Relaxed structures from a DFT study of Cr on Ag's site at the intrinsic stacking fault on (111) in Ag (Fm-3m)

They can include metastable forms and reference structures, such as a clean host or a free molecule. Learned potentials proposed many of the starting structures, and made any amorphous part.

A guest at one site (Ag131Cr, net moment 4.4 μB), relaxed in r2SCAN:
132
Lattice="8.7081 -5.0276 0 0 10.0552 0 0 0 26.0866" pbc="T T T"
Ag 2.903 0.004 -0.001
Ag 1.455 2.512 -0.001
Ag 4.351 2.512 -0.001
Ag 5.805 -3.352 2.363
Ag 1.455 -0.831 2.363
Ag 4.35 -0.831 2.363
Ag 7.257 -0.838 2.363
Ag 0.008 1.676 2.363
Cr 2.903 1.676 2.363
Ag 5.797 1.676 2.363
Ag 1.455 4.183 2.363
Ag 4.35 4.183 2.363
Ag 7.257 4.19 2.363
Ag 0 6.703 2.363
Ag 2.903 6.703 2.363
Ag 2.903 -1.673 4.731
Ag 5.807 -1.676 4.732
Ag 1.455 0.84 4.727
Ag 4.351 0.84 4.727
Ag 7.257 0.837 4.732
Ag 2.903 3.348 4.727
Ag 0.002 3.35 4.731
Ag 5.803 3.35 4.731
Ag 8.707 3.352 4.732
Ag 1.452 5.867 4.732
Ag 4.353 5.867 4.732
Ag 7.256 5.864 4.732
Ag 4.354 -2.513 7.101
Ag 7.258 -2.514 7.101
Ag 2.903 0 7.102
Ag 5.806 -0.001 7.103
Ag 1.452 2.514 7.102
Ag 4.354 2.514 7.102
Ag 7.256 2.513 7.101
Ag 0.001 5.027 7.101
Ag 2.903 5.029 7.103
Ag 5.805 5.027 7.101
Ag 8.707 5.027 7.103
Ag 1.451 7.542 7.101
Ag 5.805 -3.352 9.472
Ag 1.451 -0.838 9.472
Ag 4.354 -0.838 9.472
Ag 7.258 -0.838 9.473
Ag 0 1.676 9.472
Ag 2.903 1.676 9.472
Ag 5.806 1.676 9.472
Ag 1.451 4.19 9.472
Ag 4.354 4.19 9.472
Ag 7.256 4.189 9.473
Ag 0 6.703 9.472
Ag 2.903 6.705 9.473
Ag 7.257 -4.189 11.846
Ag 2.903 -1.675 11.847
Ag 5.805 -1.676 11.846
Ag 1.451 0.838 11.846
Ag 4.354 0.838 11.846
Ag 7.257 0.838 11.846
Ag 0.001 3.351 11.847
Ag 2.903 3.352 11.846
Ag 5.805 3.351 11.847
Ag 1.451 5.865 11.846
Ag 4.354 5.865 11.846
Ag 0 8.379 11.846
Ag 5.805 -3.352 14.226
Ag 1.451 -0.838 14.225
Ag 4.354 -0.838 14.225
Ag 7.257 -0.838 14.224
Ag 0 1.676 14.225
Ag 2.903 1.676 14.224
Ag 5.805 1.676 14.225
Ag 1.452 4.19 14.225
Ag 4.354 4.19 14.225
Ag 7.257 4.19 14.224
Ag 0 6.703 14.226
Ag 2.903 6.704 14.224
Ag 7.257 -4.19 16.599
Ag 2.903 -1.676 16.599
Ag 5.806 -1.676 16.599
Ag 1.452 0.838 16.599
Ag 4.354 0.838 16.599
Ag 7.257 0.838 16.599
Ag 0 3.352 16.599
Ag 2.903 3.351 16.599
Ag 5.805 3.352 16.599
Ag 1.452 5.866 16.599
Ag 4.354 5.866 16.599
Ag 0 8.38 16.599
Ag 4.354 -2.513 18.969
Ag 7.257 -2.514 18.969
Ag 0 0 18.969
Ag 2.903 0 18.97
Ag 5.805 0 18.969
Ag 1.451 2.514 18.97
Ag 4.354 2.514 18.97
Ag 7.257 2.513 18.969
Ag 0 5.028 18.969
Ag 2.903 5.027 18.969
Ag 5.805 5.028 18.969
Ag 1.451 7.542 18.969
Ag 5.805 -3.352 21.34
Ag 1.451 -0.838 21.34
Ag 4.354 -0.838 21.34
Ag 7.256 -0.837 21.339
Ag 0 1.676 21.34
Ag 2.903 1.676 21.34
Ag 5.806 1.676 21.34
Ag 1.451 4.19 21.34
Ag 4.354 4.19 21.34
Ag 7.258 4.19 21.339
Ag 0 6.703 21.34
Ag 2.903 6.702 21.339
Ag 7.258 -4.189 23.711
Ag 5.805 -1.675 23.711
Ag 8.707 -1.675 23.709
Ag 1.452 0.838 23.71
Ag 4.354 0.838 23.71
Ag 7.256 0.838 23.711
Ag 2.903 3.351 23.71
Ag 5.806 3.352 23.709
Ag 1.451 5.865 23.711
Ag 4.354 5.865 23.711
Ag 0.001 8.38 23.711
Ag 2.903 8.378 23.709
Ag 7.256 -2.513 26.08
Ag 0.002 0.001 26.081
Ag 5.803 0.001 26.081
Ag 8.707 0 26.08
Ag 7.257 2.515 26.08
Ag 2.903 5.025 26.081
Ag 5.807 5.028 26.08
Ag 1.452 7.54 26.08
Ag 4.353 7.54 26.08

A guest at one site (Ag131Cr, net moment 4.5 μB), relaxed in r2SCAN:
132
Lattice="8.7081 -5.0276 0 0 10.0552 0 0 0 26.0866" pbc="T T T"
Ag 5.805 -3.352 2.363
Ag 1.451 -0.838 2.364
Ag 4.354 -0.838 2.363
Ag 7.257 -0.838 2.363
Ag 0 1.676 2.364
Ag 2.903 1.676 2.364
Ag 5.805 1.675 2.363
Ag 1.451 4.189 2.363
Ag 4.354 4.19 2.363
Ag 7.257 4.19 2.363
Ag 0 6.704 2.363
Ag 2.903 6.704 2.363
Ag 7.256 -4.19 4.734
Ag 2.903 -1.676 4.734
Ag 5.805 -1.675 4.732
Ag 1.451 0.838 4.733
Ag 4.354 0.838 4.734
Ag 7.257 0.838 4.734
Ag 0 3.352 4.734
Ag 2.903 3.352 4.734
Ag 5.806 3.352 4.732
Ag 1.451 5.865 4.732
Ag 4.354 5.866 4.734
Ag 0 8.379 4.734
Ag 4.353 -2.513 7.104
Ag 7.256 -2.513 7.102
Ag 0 0 7.103
Ag 2.903 0 7.103
Ag 5.804 0 7.104
Ag 1.451 2.514 7.103
Ag 4.355 2.514 7.102
Ag 7.258 2.515 7.104
Ag 0 5.026 7.104
Ag 2.902 5.026 7.104
Ag 5.807 5.028 7.104
Ag 1.451 7.541 7.102
Ag 5.804 -3.35 9.473
Ag 1.451 -0.834 9.478
Ag 4.35 -0.836 9.476
Ag 7.254 -0.838 9.473
Ag 0.003 1.674 9.478
Ag 2.899 1.674 9.478
Ag 5.807 1.678 9.473
Ag 1.451 4.185 9.476
Ag 4.357 4.19 9.473
Ag 7.26 4.192 9.476
Ag 0.001 6.701 9.473
Ag 2.902 6.701 9.473
Ag 7.264 -4.187 11.847
Ag 2.897 -1.671 11.847
Ag 5.803 -1.674 11.847
Cr 1.451 0.838 11.847
Ag 4.347 0.841 11.847
Ag 7.257 0.838 11.847
Ag 0.001 3.344 11.847
Ag 2.901 3.344 11.847
Ag 5.808 3.353 11.847
Ag 1.451 5.863 11.847
Ag 4.354 5.866 11.847
Ag 0.006 8.384 11.847
Ag 5.804 -3.35 14.225
Ag 1.451 -0.834 14.219
Ag 4.35 -0.836 14.222
Ag 7.255 -0.838 14.225
Ag 0.003 1.674 14.219
Ag 2.9 1.674 14.219
Ag 5.807 1.678 14.225
Ag 1.451 4.185 14.222
Ag 4.356 4.19 14.225
Ag 7.26 4.192 14.222
Ag 0.001 6.701 14.225
Ag 2.902 6.701 14.225
Ag 7.256 -4.189 16.6
Ag 5.804 -1.675 16.596
Ag 8.707 -1.676 16.6
Ag 1.451 0.838 16.597
Ag 4.355 0.839 16.6
Ag 7.257 0.838 16.598
Ag 2.904 3.352 16.6
Ag 5.807 3.353 16.596
Ag 1.451 5.864 16.596
Ag 4.354 5.866 16.598
Ag 0 8.378 16.6
Ag 2.902 8.378 16.6
Ag 4.355 -2.514 18.969
Ag 7.256 -2.513 18.969
Ag 0 0 18.967
Ag 2.902 0 18.967
Ag 5.806 -0.001 18.969
Ag 1.451 2.514 18.967
Ag 4.355 2.514 18.969
Ag 7.256 2.514 18.969
Ag 0 5.029 18.969
Ag 2.902 5.029 18.969
Ag 5.805 5.027 18.969
Ag 1.451 7.541 18.969
Ag 5.806 -3.352 21.339
Ag 1.451 -0.838 21.338
Ag 4.354 -0.838 21.338
Ag 7.257 -0.838 21.339
Ag 0 1.676 21.338
Ag 2.903 1.676 21.338
Ag 5.805 1.675 21.339
Ag 1.451 4.189 21.338
Ag 4.353 4.19 21.339
Ag 7.257 4.19 21.338
Ag 0 6.704 21.339
Ag 2.903 6.704 21.339
Ag 7.257 -4.19 23.709
Ag 2.903 -1.676 23.709
Ag 5.805 -1.676 23.708
Ag 1.451 0.838 23.708
Ag 4.354 0.838 23.709
Ag 7.257 0.838 23.71
Ag 0 3.352 23.709
Ag 2.903 3.352 23.709
Ag 5.805 3.352 23.708
Ag 1.451 5.866 23.708
Ag 4.354 5.866 23.71
Ag 0 8.38 23.709
Ag 4.354 -2.514 26.079
Ag 7.257 -2.514 26.079
Ag 0 0 26.079
Ag 2.902 0 26.079
Ag 5.805 0 26.079
Ag 1.451 2.513 26.079
Ag 4.354 2.514 26.079
Ag 7.257 2.514 26.079
Ag 0 5.028 26.079
Ag 2.902 5.028 26.079
Ag 5.806 5.027 26.079
Ag 1.451 7.542 26.079

A guest at one site (Ag131Cr, net moment 4.4 μB), relaxed in r2SCAN:
132
Lattice="8.7081 -5.0276 0 0 10.0552 0 0 0 26.0866" pbc="T T T"
Ag 5.805 -3.352 2.364
Ag 1.451 -0.838 2.364
Ag 4.354 -0.838 2.364
Ag 7.256 -0.837 2.362
Ag 0 1.676 2.364
Ag 2.903 1.676 2.364
Ag 5.806 1.676 2.364
Ag 1.451 4.19 2.364
Ag 4.354 4.19 2.364
Ag 7.258 4.19 2.362
Ag 0 6.703 2.364
Ag 2.903 6.703 2.362
Ag 7.258 -4.189 4.734
Ag 5.805 -1.675 4.734
Ag 8.707 -1.675 4.732
Ag 1.452 0.838 4.734
Ag 4.354 0.838 4.734
Ag 7.256 0.838 4.734
Ag 2.903 3.351 4.734
Ag 5.806 3.352 4.732
Ag 1.451 5.865 4.734
Ag 4.354 5.865 4.734
Ag 0.001 8.38 4.734
Ag 2.903 8.378 4.732
Ag 7.256 -2.513 7.104
Ag 0.002 0.001 7.105
Ag 2.903 0.004 7.109
Ag 5.803 0.001 7.105
Ag 8.707 0 7.104
Ag 1.455 2.512 7.109
Ag 4.351 2.512 7.109
Ag 7.257 2.515 7.104
Ag 2.903 5.025 7.105
Ag 5.807 5.028 7.104
Ag 1.452 7.54 7.104
Ag 4.353 7.54 7.104
Ag 5.805 -3.352 9.472
Ag 1.455 -0.831 9.473
Ag 4.35 -0.831 9.473
Ag 7.257 -0.838 9.473
Ag 0.008 1.676 9.473
Cr 2.903 1.676 9.473
Ag 5.797 1.676 9.473
Ag 1.455 4.183 9.473
Ag 4.35 4.183 9.473
Ag 7.257 4.19 9.473
Ag 0 6.703 9.472
Ag 2.903 6.704 9.473
Ag 2.903 -1.673 11.846
Ag 5.806 -1.676 11.846
Ag 1.454 0.84 11.84
Ag 4.351 0.84 11.84
Ag 7.257 0.837 11.846
Ag 2.903 3.348 11.84
Ag 0.002 3.35 11.846
Ag 5.803 3.35 11.846
Ag 8.707 3.352 11.846
Ag 1.452 5.866 11.846
Ag 4.354 5.866 11.846
Ag 7.256 5.865 11.846
Ag 5.805 -3.352 14.224
Ag 1.451 -0.838 14.226
Ag 4.355 -0.838 14.226
Ag 7.257 -0.838 14.222
Ag -0.001 1.675 14.226
Ag 2.903 1.676 14.222
Ag 5.806 1.675 14.226
Ag 1.451 4.191 14.226
Ag 4.354 4.191 14.226
Ag 7.256 4.19 14.222
Ag 0 6.703 14.224
Ag 2.903 6.704 14.222
Ag 2.903 -1.677 16.599
Ag 5.806 -1.676 16.599
Ag 1.452 0.838 16.598
Ag 4.354 0.838 16.598
Ag 7.258 0.837 16.599
Ag -0.001 3.352 16.599
Ag 2.903 3.351 16.598
Ag 5.806 3.352 16.599
Ag 8.707 3.351 16.599
Ag 1.451 5.867 16.599
Ag 4.354 5.867 16.599
Ag 7.256 5.865 16.599
Ag 4.354 -2.513 18.969
Ag 7.257 -2.514 18.969
Ag 0 0 18.968
Ag 2.903 0 18.968
Ag 5.805 0 18.968
Ag 1.451 2.514 18.968
Ag 4.354 2.514 18.968
Ag 7.256 2.513 18.969
Ag 0.001 5.028 18.969
Ag 2.903 5.027 18.968
Ag 5.805 5.028 18.969
Ag 1.451 7.542 18.969
Ag 5.805 -3.352 21.34
Ag 1.451 -0.838 21.339
Ag 4.354 -0.838 21.339
Ag 7.257 -0.838 21.339
Ag 0 1.676 21.339
Ag 2.903 1.676 21.338
Ag 5.805 1.676 21.339
Ag 1.452 4.19 21.339
Ag 4.354 4.19 21.339
Ag 7.257 4.19 21.339
Ag 0 6.703 21.34
Ag 2.903 6.704 21.339
Ag 7.257 -4.19 23.709
Ag 2.903 -1.676 23.709
Ag 5.806 -1.676 23.709
Ag 1.452 0.838 23.709
Ag 4.354 0.838 23.709
Ag 7.257 0.838 23.709
Ag 0 3.352 23.709
Ag 2.903 3.351 23.709
Ag 5.805 3.352 23.709
Ag 1.452 5.866 23.709
Ag 4.354 5.866 23.709
Ag 0 8.38 23.709
Ag 4.354 -2.513 26.08
Ag 7.257 -2.514 26.08
Ag 0 0 26.079
Ag 2.903 0 26.08
Ag 5.805 0 26.079
Ag 1.451 2.514 26.08
Ag 4.354 2.514 26.08
Ag 7.257 2.513 26.08
Ag 0 5.028 26.08
Ag 2.903 5.027 26.079
Ag 5.805 5.028 26.08
Ag 1.451 7.542 26.08

A guest at one site (Ag131Cr, net moment 4.4 μB), relaxed in r2SCAN:
132
Lattice="8.7081 -5.0276 0 0 10.0552 0 0 0 26.0866" pbc="T T T"
Ag 5.804 -3.351 2.362
Ag 1.451 -0.838 2.364
Ag 4.353 -0.838 2.364
Ag 7.257 -0.839 2.364
Ag 0 1.676 2.364
Ag 2.904 1.676 2.362
Ag 5.806 1.676 2.364
Ag 1.451 4.189 2.364
Ag 4.355 4.19 2.364
Ag 7.257 4.19 2.364
Ag 0 6.702 2.362
Ag 2.902 6.704 2.364
Ag 7.26 -4.192 4.739
Ag 2.901 -1.675 4.735
Ag 5.804 -1.676 4.733
Ag 1.448 0.836 4.739
Ag 4.355 0.839 4.733
Ag 7.257 0.837 4.733
Ag 0 3.349 4.735
Ag 2.904 3.352 4.733
Ag 5.808 3.353 4.735
Ag 1.451 5.864 4.733
Ag 4.353 5.867 4.733
Ag 0 8.383 4.739
Ag 4.354 -2.514 7.103
Ag 7.261 -2.521 7.103
Cr 0 0 7.103
Ag 2.895 0 7.103
Ag 5.805 0 7.103
Ag 1.447 2.507 7.103
Ag 4.354 2.514 7.103
Ag 7.261 2.521 7.103
Ag 0 5.028 7.103
Ag 2.903 5.028 7.103
Ag 5.813 5.028 7.103
Ag 1.447 7.548 7.103
Ag 5.808 -3.353 9.471
Ag 1.448 -0.836 9.467
Ag 4.355 -0.839 9.472
Ag 7.257 -0.837 9.472
Ag 0 1.672 9.467
Ag 2.9 1.675 9.471
Ag 5.804 1.676 9.472
Ag 1.451 4.191 9.472
Ag 4.353 4.189 9.472
Ag 7.26 4.192 9.467
Ag 0 6.706 9.471
Ag 2.904 6.703 9.472
Ag 7.257 -4.19 11.846
Ag 2.904 -1.676 11.847
Ag 5.806 -1.676 11.845
Ag 1.451 0.838 11.846
Ag 4.353 0.837 11.845
Ag 7.257 0.839 11.845
Ag 0 3.353 11.847
Ag 2.902 3.351 11.845
Ag 5.804 3.351 11.847
Ag 1.451 5.867 11.845
Ag 4.355 5.865 11.845
Ag 0 8.38 11.846
Ag 5.805 -3.351 14.225
Ag 1.451 -0.838 14.224
Ag 4.355 -0.838 14.225
Ag 7.256 -0.837 14.225
Ag 0 1.676 14.224
Ag 2.903 1.676 14.225
Ag 5.805 1.675 14.225
Ag 1.452 4.19 14.225
Ag 4.353 4.19 14.225
Ag 7.257 4.19 14.224
Ag 0 6.703 14.225
Ag 2.903 6.703 14.225
Ag 7.257 -4.19 16.598
Ag 2.902 -1.676 16.598
Ag 5.806 -1.676 16.599
Ag 1.451 0.838 16.598
Ag 4.354 0.837 16.599
Ag 7.256 0.838 16.599
Ag 0 3.352 16.598
Ag 2.902 3.352 16.599
Ag 5.806 3.352 16.598
Ag 1.452 5.866 16.599
Ag 4.354 5.865 16.599
Ag 0 8.379 16.598
Ag 4.354 -2.514 18.968
Ag 7.257 -2.514 18.969
Ag 0 0 18.968
Ag 2.902 0 18.969
Ag 5.805 0 18.97
Ag 1.451 2.514 18.969
Ag 4.354 2.514 18.968
Ag 7.257 2.514 18.969
Ag 0 5.028 18.968
Ag 2.903 5.028 18.97
Ag 5.806 5.027 18.969
Ag 1.451 7.542 18.969
Ag 5.806 -3.352 21.339
Ag 1.451 -0.838 21.339
Ag 4.354 -0.838 21.339
Ag 7.257 -0.838 21.339
Ag 0 1.675 21.339
Ag 2.903 1.676 21.339
Ag 5.805 1.676 21.339
Ag 1.451 4.19 21.339
Ag 4.354 4.189 21.339
Ag 7.257 4.19 21.339
Ag 0 6.704 21.339
Ag 2.903 6.704 21.339
Ag 7.257 -4.19 23.71
Ag 2.902 -1.676 23.709
Ag 5.806 -1.676 23.71
Ag 1.451 0.838 23.71
Ag 4.354 0.838 23.71
Ag 7.257 0.838 23.71
Ag 0 3.351 23.709
Ag 2.902 3.352 23.71
Ag 5.806 3.352 23.709
Ag 1.452 5.866 23.71
Ag 4.354 5.865 23.71
Ag 0 8.379 23.71
Ag 4.353 -2.513 26.079
Ag 7.257 -2.514 26.08
Ag 0 0 26.08
Ag 2.903 0 26.08
Ag 5.805 0 26.08
Ag 1.452 2.514 26.08
Ag 4.355 2.514 26.079
Ag 7.257 2.514 26.08
Ag 0 5.027 26.079
Ag 2.903 5.028 26.08
Ag 5.805 5.028 26.08
Ag 1.451 7.541 26.08

A guest at one site (Ag131Cr, net moment 4.4 μB), relaxed in r2SCAN:
132
Lattice="8.7081 -5.0276 0 0 10.0552 0 0 0 26.0866" pbc="T T T"
Ag 5.808 -3.353 2.361
Ag 1.448 -0.836 2.357
Ag 4.355 -0.839 2.362
Ag 7.257 -0.837 2.362
Ag 0 1.672 2.357
Ag 2.9 1.675 2.361
Ag 5.804 1.676 2.362
Ag 1.451 4.191 2.362
Ag 4.353 4.189 2.362
Ag 7.26 4.192 2.357
Ag 0 6.706 2.361
Ag 2.904 6.703 2.362
Ag 7.257 -4.19 4.732
Ag 2.904 -1.676 4.733
Ag 5.806 -1.676 4.731
Ag 1.451 0.838 4.732
Ag 4.353 0.838 4.731
Ag 7.257 0.839 4.731
Ag 0 3.353 4.733
Ag 2.902 3.351 4.731
Ag 5.804 3.351 4.733
Ag 1.451 5.866 4.731
Ag 4.355 5.865 4.731
Ag 0 8.38 4.732
Ag 4.355 -2.514 7.103
Ag 7.257 -2.514 7.102
Ag 0 0 7.102
Ag 2.903 0 7.102
Ag 5.805 0 7.102
Ag 1.451 2.514 7.102
Ag 4.353 2.513 7.103
Ag 7.257 2.514 7.102
Ag 0 5.029 7.103
Ag 2.903 5.028 7.102
Ag 5.805 5.028 7.102
Ag 1.452 7.541 7.102
Ag 5.806 -3.352 9.473
Ag 1.451 -0.838 9.472
Ag 4.354 -0.838 9.472
Ag 7.256 -0.838 9.472
Ag 0 1.676 9.472
Ag 2.902 1.676 9.473
Ag 5.806 1.676 9.472
Ag 1.452 4.189 9.472
Ag 4.354 4.19 9.472
Ag 7.257 4.19 9.472
Ag 0 6.704 9.473
Ag 2.902 6.703 9.472
Ag 7.257 -4.19 11.847
Ag 2.903 -1.676 11.846
Ag 5.805 -1.676 11.847
Ag 1.451 0.838 11.847
Ag 4.354 0.838 11.847
Ag 7.257 0.838 11.847
Ag 0 3.352 11.846
Ag 2.903 3.352 11.847
Ag 5.806 3.352 11.846
Ag 1.451 5.866 11.847
Ag 4.354 5.866 11.847
Ag 0 8.38 11.847
Ag 5.806 -3.352 14.226
Ag 1.451 -0.838 14.225
Ag 4.354 -0.838 14.225
Ag 7.257 -0.838 14.225
Ag 0 1.675 14.225
Ag 2.903 1.676 14.226
Ag 5.805 1.676 14.225
Ag 1.451 4.19 14.225
Ag 4.354 4.189 14.225
Ag 7.257 4.19 14.225
Ag 0 6.704 14.226
Ag 2.903 6.704 14.225
Ag 7.257 -4.19 16.6
Ag 2.902 -1.676 16.599
Ag 5.806 -1.676 16.6
Ag 1.451 0.838 16.6
Ag 4.354 0.838 16.6
Ag 7.256 0.838 16.6
Ag 0 3.351 16.599
Ag 2.902 3.352 16.6
Ag 5.806 3.352 16.599
Ag 1.452 5.866 16.6
Ag 4.354 5.865 16.6
Ag 0 8.379 16.6
Ag 4.353 -2.513 18.968
Ag 7.257 -2.514 18.97
Ag 0 0 18.97
Ag 2.903 0 18.97
Ag 5.805 0 18.97
Ag 1.452 2.514 18.97
Ag 4.355 2.514 18.968
Ag 7.257 2.514 18.97
Ag 0 5.027 18.968
Ag 2.903 5.028 18.97
Ag 5.805 5.028 18.97
Ag 1.451 7.541 18.97
Ag 5.804 -3.351 21.339
Ag 1.451 -0.838 21.34
Ag 4.353 -0.838 21.341
Ag 7.257 -0.839 21.341
Ag 0 1.676 21.34
Ag 2.904 1.676 21.339
Ag 5.806 1.676 21.341
Ag 1.451 4.189 21.341
Ag 4.355 4.19 21.341
Ag 7.257 4.19 21.34
Ag 0 6.702 21.339
Ag 2.902 6.704 21.341
Ag 7.26 -4.192 23.715
Ag 2.9 -1.675 23.711
Ag 5.804 -1.676 23.71
Ag 1.448 0.836 23.715
Ag 4.355 0.839 23.71
Ag 7.257 0.837 23.71
Ag 0 3.349 23.711
Ag 2.904 3.352 23.71
Ag 5.808 3.353 23.711
Ag 1.451 5.864 23.71
Ag 4.353 5.867 23.71
Ag 0 8.383 23.715
Ag 4.354 -2.514 26.079
Ag 7.261 -2.521 26.079
Cr 0 0 26.079
Ag 2.895 0 26.079
Ag 5.805 0 26.079
Ag 1.447 2.507 26.079
Ag 4.354 2.514 26.079
Ag 7.261 2.521 26.079
Ag 0 5.028 26.079
Ag 2.903 5.028 26.079
Ag 5.814 5.028 26.079
Ag 1.447 7.548 26.079
